Relaxed surfaces of In2Cr3O12 (P213)

Miller indices refer to the conventional cell with roughly a = 10.5 Å. A slab's termination, or an adsorbate's site, needn't be the most stable one. Unless it was free, the lattice is the bulk crystal's, which may come from another functional.

A (110) slab (24 Cr, 16 In and 96 O atoms), relaxed in r2SCAN with the first 83 atoms held:
136
Lattice="10.6199 0 0 0 15.0188 0 0 0 31.9111" pbc="T T F"
O 10.517 2.446 11.382
Cr 6.614 9.211 11.566
In 8.868 3.755 11.704
Cr 10.417 11.901 11.707
O 2.465 1.842 11.765
O 8.832 12.289 11.812
O 7.098 4.924 11.957
Cr 5.513 5.029 12.345
O 6.413 10.579 12.441
O 7.862 2.045 12.497
O 4.867 3.54 12.499
O 2.861 7.86 12.485
O 7.056 7.999 12.58
In 4.183 1.594 12.981
In 7.062 12.541 12.981
O 0.443 11.747 13.195
O 7.759 14.523 13.332
O 3.564 14.618 13.471
O 9.516 4.295 13.667
Cr 7.514 1.065 13.759
O 5.373 5.829 13.771
Cr 3.106 8.288 14.047
O 5.94 1.279 14.172
O 4.68 8.7 14.26
O 5.413 12.864 14.29
O 2.162 9.566 14.411
In 6.437 7.509 14.576
O 3.148 2.325 14.679
O 8.067 11.748 14.691
Cr 4.006 13.604 14.683
O 8.155 6.294 14.823
O 2.845 12.48 14.894
O 8.458 1.43 15.038
Cr 9.316 5.169 15.034
O 2.757 7.025 15.026
In 1.127 11.264 15.141
O 7.472 9.208 15.306
O 0.103 5.91 15.427
O 0.63 2.475 15.545
O 9.99 10.074 15.457
Cr 8.416 10.486 15.671
O 0.063 12.944 15.946
Cr 2.204 2.689 15.958
O 4.206 14.478 16.05
O 8.873 4.156 16.246
O 2.449 4.251 16.385
O 5.753 7.027 16.522
In 9.492 2.16 16.736
In 1.752 6.232 16.736
O 1.746 10.774 17.137
O 10.177 0.214 17.218
O 2.553 1.71 17.22
O 8.17 10.913 17.232
O 1.103 8.195 17.277
Cr 0.203 13.744 17.373
O 1.788 13.849 17.761
O 3.522 6.485 17.905
In 3.558 0 18.013
O 7.775 1.912 17.952
Cr 5.107 6.873 18.01
Cr 1.304 9.562 18.151
O 5.207 1.309 18.335
O 10.557 2.965 18.416
O 0.599 5.559 18.395
O 10.021 12.923 18.541
O 4.711 13.359 18.686
O 5.908 5.705 18.831
O 5.247 8.299 18.81
O 10.517 9.955 18.891
Cr 6.614 1.702 19.076
Cr 10.417 4.391 19.216
In 8.868 11.264 19.213
O 8.832 4.779 19.321
O 2.465 9.352 19.275
O 7.098 12.434 19.466
Cr 5.513 12.539 19.854
O 2.861 0.351 19.995
O 6.413 3.069 19.95
O 7.862 9.554 20.007
O 4.867 11.05 20.008
O 7.056 0.49 20.09
In 7.062 5.032 20.491
In 4.183 9.104 20.491
O 2.689 10.077 7.06
O 0.361 5.135 8.172
O 0.317 10.01 8.164
Cr 1.968 10.289 8.427
O 2.177 11.885 8.896
O 9.979 7.334 9.104
O 6.617 14.818 9.331
Cr 0.254 5.957 9.49
O 2.568 9.189 9.538
In 9.681 9.25 9.612
O 4.06 14.149 9.567
O 1.215 0.615 9.681
O 1.747 3.221 9.674
In 2.1 13.794 9.721
O 1.771 6.406 10.032
O 7.79 9.438 10.381
Cr 5.498 14.53 10.389
Cr 1.321 2.044 10.617
O 9.955 5.146 10.622
In 3.464 7.54 10.57
O 5.21 8.779 10.809
O 0.572 13.112 10.91
O 0.028 10.433 10.972
O 4.708 5.877 11.154
O 5.278 0.866 11.301
O 5.939 13.257 11.343
O 0.438 4.237 20.703
O 7.56 7.01 20.889
O 9.447 11.873 21.131
O 3.381 7.338 21.25
O 9.931 14.512 21.175
Cr 7.418 8.619 21.301
O 5.4 13.336 21.265
O 5.094 5.237 21.464
Cr 3.178 0.581 21.613
O 5.825 8.971 21.737
O 4.791 0.939 21.932
O 8.075 4.219 22.138
Cr 9.47 13.272 22.066
In 6.631 15.017 22.091
O 2.277 1.87 22.186
Cr 3.907 6.07 22.237
O 2.774 14.308 22.387
In 1.249 3.57 22.503
O 8.332 8.929 22.528
O 2.595 5.065 22.652
O 7.912 13.592 22.72
O 7.823 1.612 22.79
Cr 8.463 3.069 23.256
O 10.507 13.084 23.251
O 10.166 3.031 23.429
O 4.495 6.668 23.55
O 7.849 3.47 24.633

A (100) slab (12 Cr, 8 In and 48 O atoms), relaxed in r2SCAN with the first 26 atoms held:
68
Lattice="10.6199 0 0 0 10.6199 0 0 0 25.9451" pbc="T T F"
O 8.17 0.103 10.916
O 1.746 10.557 10.947
O 7.098 2.757 11.421
In 6.437 6.437 11.445
Cr 5.513 3.106 11.621
In 8.868 1.752 12.069
O 5.373 4.68 12.064
O 2.757 6.413 12.106
O 8.155 5.753 12.48
Cr 1.304 10.417 12.521
O 10.517 0.599 12.767
O 4.867 2.162 12.783
O 1.103 8.832 12.87
O 9.516 3.522 13.075
O 0.103 5.908 13.178
O 5.753 7.472 13.162
Cr 9.316 5.107 13.424
O 2.465 0.443 13.465
O 7.862 1.103 13.84
In 1.752 7.062 13.876
O 5.247 9.99 13.881
Cr 5.107 8.416 14.324
In 4.183 1.127 14.5
O 3.522 8.067 14.524
O 8.873 5.247 14.998
O 2.449 5.413 15.029
O 7.48 5.414 7.101
O 5.102 4.215 7.562
O 10.133 2.824 7.835
O 5.488 6.898 7.774
Cr 6.209 5.515 8.017
O 0.384 0.392 8.293
O 7.669 9.598 8.602
In 3.611 3.668 8.725
Cr 0.337 2.002 8.865
O 1.927 2.562 8.891
In 0.816 9.421 9.462
O 2.813 5.321 9.689
O 6.655 5.384 9.659
O 2.071 7.871 9.818
O 9.7 8.617 10.05
Cr 8.149 9.318 10.063
O 4.687 2.762 10.242
O 10.233 2.092 10.343
O 4.567 7.191 10.439
Cr 3.042 6.718 10.524
O 7.16 8.261 10.829
O 3.46 2.951 15.117
Cr 7.578 1.408 15.421
O 6.053 1.881 15.506
O 0.386 7.402 15.602
O 5.932 8.072 15.703
O 0.92 3.307 15.895
Cr 2.471 4.008 15.882
O 8.549 2.561 16.127
O 7.806 0.012 16.256
O 3.965 0.074 16.286
In 9.803 4.111 16.483
Cr 10.283 7.312 17.081
O 8.693 7.872 17.054
In 7.009 8.978 17.22
O 2.951 4.288 17.343
O 10.236 5.702 17.652
Cr 4.411 0.206 17.928
O 0.487 8.134 18.11
O 5.132 1.588 18.171
O 5.518 9.524 18.384
O 3.14 0.104 18.844

A (110) slab (24 Cr, 16 In and 96 O atoms), relaxed in r2SCAN with the first 95 atoms held:
136
Lattice="10.6199 0 0 0 15.0188 0 0 0 32.9238" pbc="T T F"
O 3.522 13.994 11.409
In 3.558 7.509 11.516
O 7.775 9.422 11.455
Cr 5.107 14.382 11.514
Cr 1.304 2.053 11.654
O 5.207 8.818 11.839
O 10.557 10.474 11.919
O 0.599 13.069 11.899
O 10.021 5.414 12.044
O 4.711 5.85 12.189
O 5.247 0.79 12.314
O 5.908 13.214 12.335
O 10.517 2.446 12.394
Cr 6.614 9.211 12.579
In 8.868 3.755 12.717
Cr 10.417 11.901 12.719
O 2.465 1.842 12.778
O 8.832 12.289 12.824
O 7.098 4.924 12.969
Cr 5.513 5.029 13.357
O 7.862 2.045 13.51
O 4.867 3.54 13.512
O 2.861 7.86 13.498
O 6.413 10.579 13.453
O 7.056 7.999 13.593
In 4.183 1.594 13.994
In 7.062 12.541 13.994
O 0.443 11.747 14.208
O 7.759 14.523 14.345
O 3.564 14.618 14.484
O 9.516 4.295 14.679
Cr 7.514 1.065 14.772
O 5.373 5.829 14.784
Cr 3.106 8.288 15.059
O 5.94 1.279 15.184
O 4.68 8.7 15.273
O 5.413 12.864 15.303
O 2.162 9.566 15.424
In 6.437 7.509 15.588
O 3.148 2.325 15.692
O 8.067 11.748 15.704
Cr 4.006 13.604 15.696
O 8.155 6.294 15.836
O 2.845 12.48 15.906
Cr 9.316 5.169 16.047
O 2.757 7.025 16.039
O 8.458 1.43 16.05
In 1.127 11.264 16.154
O 7.472 9.208 16.319
O 0.103 5.91 16.44
O 9.99 10.074 16.469
O 0.63 2.475 16.558
Cr 8.416 10.486 16.683
Cr 2.204 2.689 16.97
O 0.063 12.944 16.959
O 4.206 14.478 17.063
O 8.873 4.156 17.259
O 2.449 4.251 17.398
O 5.753 7.027 17.534
In 9.492 2.16 17.749
In 1.752 6.232 17.749
O 1.746 10.774 18.15
O 10.177 0.214 18.231
O 2.553 1.71 18.233
O 8.17 10.913 18.244
O 1.103 8.195 18.289
Cr 0.203 13.744 18.385
O 1.788 13.849 18.773
O 3.522 6.485 18.918
In 3.558 0 19.026
O 7.775 1.912 18.964
Cr 5.107 6.873 19.023
Cr 1.304 9.562 19.163
O 5.207 1.309 19.348
O 10.557 2.965 19.429
O 0.599 5.559 19.408
O 10.021 12.923 19.553
O 4.711 13.359 19.699
O 5.908 5.705 19.844
O 5.247 8.299 19.823
O 10.517 9.955 19.904
Cr 6.614 1.702 20.089
Cr 10.417 4.391 20.229
In 8.868 11.264 20.226
O 8.832 4.779 20.334
O 2.465 9.352 20.288
O 7.098 12.434 20.479
Cr 5.513 12.539 20.867
O 2.861 0.351 21.007
O 6.413 3.069 20.963
O 7.862 9.554 21.019
O 4.867 11.05 21.021
O 7.056 0.49 21.102
In 7.062 5.032 21.503
In 4.183 9.104 21.503
O 10.183 11.65 7.039
O 8.526 13.467 7.747
O 3.048 10.152 7.877
Cr 9.652 12.488 8.278
O 0.301 13.416 8.916
O 0.718 9.762 8.991
Cr 2.312 10.172 9.253
O 8.948 11.434 9.44
O 0.021 5.473 9.465
O 2.411 11.691 9.92
O 5.729 14.552 10.085
In 9.618 9.687 10.214
O 2.987 9.009 10.27
In 1.787 13.704 10.302
O 1.179 0.67 10.727
O 1.724 3.242 10.718
O 10.008 7.716 10.651
Cr 0.17 6.252 10.807
O 1.793 6.46 11.159
O 0.416 4.268 21.743
O 7.594 7.005 22.009
Cr 7.429 8.625 22.344
O 5.484 13.362 22.337
O 3.403 7.347 22.367
Cr 2.942 0.516 22.642
O 5.134 5.262 22.554
O 5.841 8.982 22.761
In 6.313 0.202 22.994
O 4.47 1.055 23.13
O 7.959 3.927 23.11
O 1.839 1.65 23.185
Cr 3.903 6.041 23.31
O 2.624 14.157 23.317
In 1.19 3.546 23.487
O 8.335 9.001 23.565
O 2.612 4.968 23.662
O 7.807 1.281 23.909
Cr 8.397 2.855 24.269
O 10.086 2.932 24.42
O 4.439 6.599 24.667
O 7.768 3.3 25.625

A (111) slab (24 Cr, 16 In and 96 O atoms), relaxed in r2SCAN with the first 56 atoms held:
136
Lattice="15.0188 0 0 7.5094 13.0067 0 0 0 28.1464" pbc="T T F"
O 7.295 1.528 11.487
O 15.503 5.407 11.544
O 10.048 5.554 11.487
O 5.185 5.925 11.487
O 11.95 9.884 11.544
O 17.604 10.723 11.544
Cr 8.784 1.966 11.986
Cr 4.82 4.417 11.986
Cr 8.924 6.624 11.986
O 13.828 7.418 12.03
O 16.699 8.266 12.03
O 14.529 10.329 12.03
O 14.333 2.757 12.427
In 16.296 3.598 12.36
In 9.987 10.101 12.36
O 20.484 11.035 12.427
O 10.239 12.222 12.427
In 18.773 12.314 12.36
O 9.605 0.637 12.477
O 3.259 4.37 12.477
O 9.665 7.999 12.477
O 4.544 1.146 12.684
O 11.754 3.362 12.684
O 6.23 8.498 12.684
O 12.573 0.84 13.049
O 1.95 1.698 13.049
O 8.005 10.469 13.049
O 8.679 3.036 13.218
O 5.799 3.972 13.218
O 8.05 5.998 13.218
Cr 3.118 0.57 13.256
Cr 12.966 2.415 13.256
In 15.019 8.671 13.301
Cr 6.444 10.021 13.256
O 16.043 4.368 14.337
O 10.78 9.935 14.337
O 18.233 11.71 14.337
In 7.509 4.336 14.446
O 15.501 6.989 14.495
O 13.321 9.094 14.495
O 16.235 9.93 14.495
O 3.272 0.238 14.845
O 13.177 2.715 14.845
O 6.079 10.054 14.845
Cr 15.655 5.602 15.338
Cr 12.042 9.654 15.338
Cr 17.359 10.757 15.338
O 7.159 2.622 15.661
O 9.169 4.889 15.661
O 6.201 5.496 15.661
O 14.229 5.254 16.072
O 18.373 9.696 16.072
O 12.455 11.063 16.072
O 16.823 5.782 16.471
O 11.615 8.553 16.471
O 16.618 11.678 16.471
O 13.13 0.522 8.056
O 1.396 1.375 8.056
O 8.002 11.11 8.056
O 10.514 0.932 8.248
O 3.059 3.435 8.248
O 8.954 8.64 8.248
In 15.019 8.671 8.192
In 0 0 8.327
Cr 11.838 1.052 9.069
Cr 2.501 2.229 9.069
Cr 8.189 9.726 9.069
O 3.738 1.196 9.488
O 12.114 2.639 9.488
O 14.708 6.942 9.547
O 6.676 9.171 9.488
O 16.671 9.266 9.547
O 13.677 9.805 9.547
O 11.771 0.1 10.392
O 1.711 2.763 10.392
O 9.047 10.144 10.392
O 12.927 5.288 10.614
O 18.994 8.551 10.614
O 13.135 12.174 10.614
O 9.581 2.706 10.737
O 5.062 3.356 10.737
O 7.885 6.945 10.737
In 5.352 1.226 10.823
In 11.282 4.022 10.823
In 5.895 7.759 10.823
Cr 14.234 6.255 10.944
Cr 17.503 9.199 10.944
Cr 13.319 10.559 10.944
O 5.492 0.784 16.638
O 11.594 4.365 16.638
O 5.442 7.858 16.638
O 15.44 2.842 17.016
In 13.418 3.414 16.99
In 20.372 9.913 16.99
O 9.76 11.221 17.016
O 19.856 11.95 17.016
In 11.266 12.686 16.99
Cr 6.655 1.879 17.07
Cr 10.064 4.824 17.07
Cr 5.81 6.304 17.07
O 2.614 1.354 17.496
O 12.539 1.587 17.496
O 7.375 10.066 17.496
O 7.883 1.054 17.855
O 4.48 5.653 17.855
O 10.165 6.3 17.855
O 6.05 2.948 18.041
O 9.441 3.765 18.041
O 7.038 6.294 18.041
Cr 12.175 0.125 18.184
Cr 1.53 2.4 18.184
Cr 8.823 10.482 18.184
In 17.497 5.793 18.452
In 11.287 7.964 18.452
In 16.272 12.256 18.452
O 10.6 0.149 18.768
O 2.338 3.752 18.768
O 9.59 9.106 18.768
O 12.945 6.795 18.856
O 17.681 7.813 18.856
O 14.431 11.405 18.856
O 13.555 4.164 18.968
O 19.654 9.657 18.968
O 11.847 12.192 18.968
O 15.547 5.985 19.244
O 12.429 9.556 19.244
O 17.081 10.471 19.244
O 15.803 1.713 19.372
O 8.601 11.471 19.372
O 20.653 12.829 19.372
Cr 13.947 5.66 19.578
Cr 18.163 9.248 19.578
Cr 12.947 11.105 19.578
O 13.718 5.639 21.121
O 18.295 9.06 21.121
O 13.043 11.314 21.121

A (111) slab (24 Cr, 16 In and 96 O atoms), relaxed in r2SCAN with the first 56 atoms held:
136
Lattice="15.0188 0 0 7.5094 13.0067 0 0 0 28.1464" pbc="T T F"
O 7.295 1.528 11.487
O 15.503 5.407 11.544
O 10.048 5.554 11.487
O 5.185 5.925 11.487
O 11.95 9.884 11.544
O 17.604 10.723 11.544
Cr 8.784 1.966 11.986
Cr 4.82 4.417 11.986
Cr 8.924 6.624 11.986
O 13.828 7.418 12.03
O 16.699 8.266 12.03
O 14.529 10.329 12.03
O 14.333 2.757 12.427
In 16.296 3.598 12.36
In 9.987 10.101 12.36
O 20.484 11.035 12.427
O 10.239 12.222 12.427
In 18.773 12.314 12.36
O 9.605 0.637 12.477
O 3.259 4.37 12.477
O 9.665 7.999 12.477
O 4.544 1.146 12.684
O 11.754 3.362 12.684
O 6.23 8.498 12.684
O 12.573 0.84 13.049
O 1.95 1.698 13.049
O 8.005 10.469 13.049
O 8.679 3.036 13.218
O 5.799 3.972 13.218
O 8.05 5.998 13.218
Cr 3.118 0.57 13.256
Cr 12.966 2.415 13.256
In 15.019 8.671 13.301
Cr 6.444 10.021 13.256
O 16.043 4.368 14.337
O 10.78 9.935 14.337
O 18.233 11.71 14.337
In 7.509 4.336 14.446
O 15.501 6.989 14.495
O 13.321 9.094 14.495
O 16.235 9.93 14.495
O 3.272 0.238 14.845
O 13.177 2.715 14.845
O 6.079 10.054 14.845
Cr 15.655 5.602 15.338
Cr 12.042 9.654 15.338
Cr 17.359 10.757 15.338
O 7.159 2.622 15.661
O 9.169 4.889 15.661
O 6.201 5.496 15.661
O 14.229 5.254 16.072
O 18.373 9.696 16.072
O 12.455 11.063 16.072
O 16.823 5.782 16.471
O 11.615 8.553 16.471
O 16.618 11.678 16.471
O 13.13 0.522 8.056
O 1.396 1.375 8.056
O 8.002 11.11 8.056
O 10.514 0.932 8.247
O 3.059 3.435 8.247
O 8.955 8.64 8.247
In 15.019 8.671 8.191
In 0 0 8.326
Cr 11.838 1.052 9.068
Cr 2.502 2.229 9.068
Cr 8.189 9.726 9.068
O 3.739 1.196 9.487
O 12.113 2.64 9.487
O 14.708 6.943 9.547
O 6.676 9.171 9.487
O 16.671 9.266 9.547
O 13.677 9.805 9.547
O 11.77 0.1 10.392
O 1.711 2.763 10.392
O 9.047 10.143 10.392
O 12.927 5.288 10.614
O 18.994 8.551 10.614
O 13.135 12.174 10.614
O 9.581 2.706 10.737
O 5.063 3.356 10.737
O 7.885 6.944 10.737
In 5.352 1.226 10.823
In 11.281 4.022 10.823
In 5.895 7.759 10.823
Cr 14.234 6.255 10.945
Cr 17.503 9.199 10.945
Cr 13.319 10.559 10.945
O 5.51 0.769 16.64
O 11.598 4.388 16.64
O 5.42 7.851 16.64
O 15.433 2.837 17.026
In 13.413 3.416 16.994
In 20.373 9.908 16.994
O 9.759 11.229 17.026
O 19.864 11.947 17.026
In 11.271 12.689 16.994
Cr 6.669 1.869 17.067
Cr 10.066 4.842 17.067
Cr 5.793 6.296 17.067
O 2.631 1.373 17.473
O 12.514 1.592 17.473
O 7.383 10.042 17.473
O 7.915 1.056 17.834
O 4.466 5.624 17.834
O 10.147 6.327 17.834
O 6.065 2.928 18.053
O 9.451 3.789 18.053
O 7.012 6.29 18.053
Cr 12.178 0.132 18.183
Cr 1.535 2.394 18.183
Cr 8.815 10.48 18.183
In 17.487 5.785 18.457
In 11.286 7.977 18.457
In 16.284 12.251 18.457
O 10.612 0.14 18.786
O 2.325 3.747 18.786
O 9.592 9.12 18.786
O 12.894 6.77 18.92
O 17.728 7.782 18.92
O 14.434 11.462 18.92
O 13.557 4.146 18.975
O 19.668 9.668 18.975
O 11.831 12.199 18.975
O 15.519 6.005 19.199
O 12.459 9.571 19.199
O 17.078 10.438 19.199
O 15.825 1.676 19.365
O 8.558 11.47 19.365
O 20.673 12.867 19.365
Cr 13.94 5.645 19.585
Cr 18.179 9.249 19.585
Cr 12.938 11.118 19.585
O 13.77 5.6 21.138
O 18.303 9.125 21.138
O 12.984 11.288 21.138
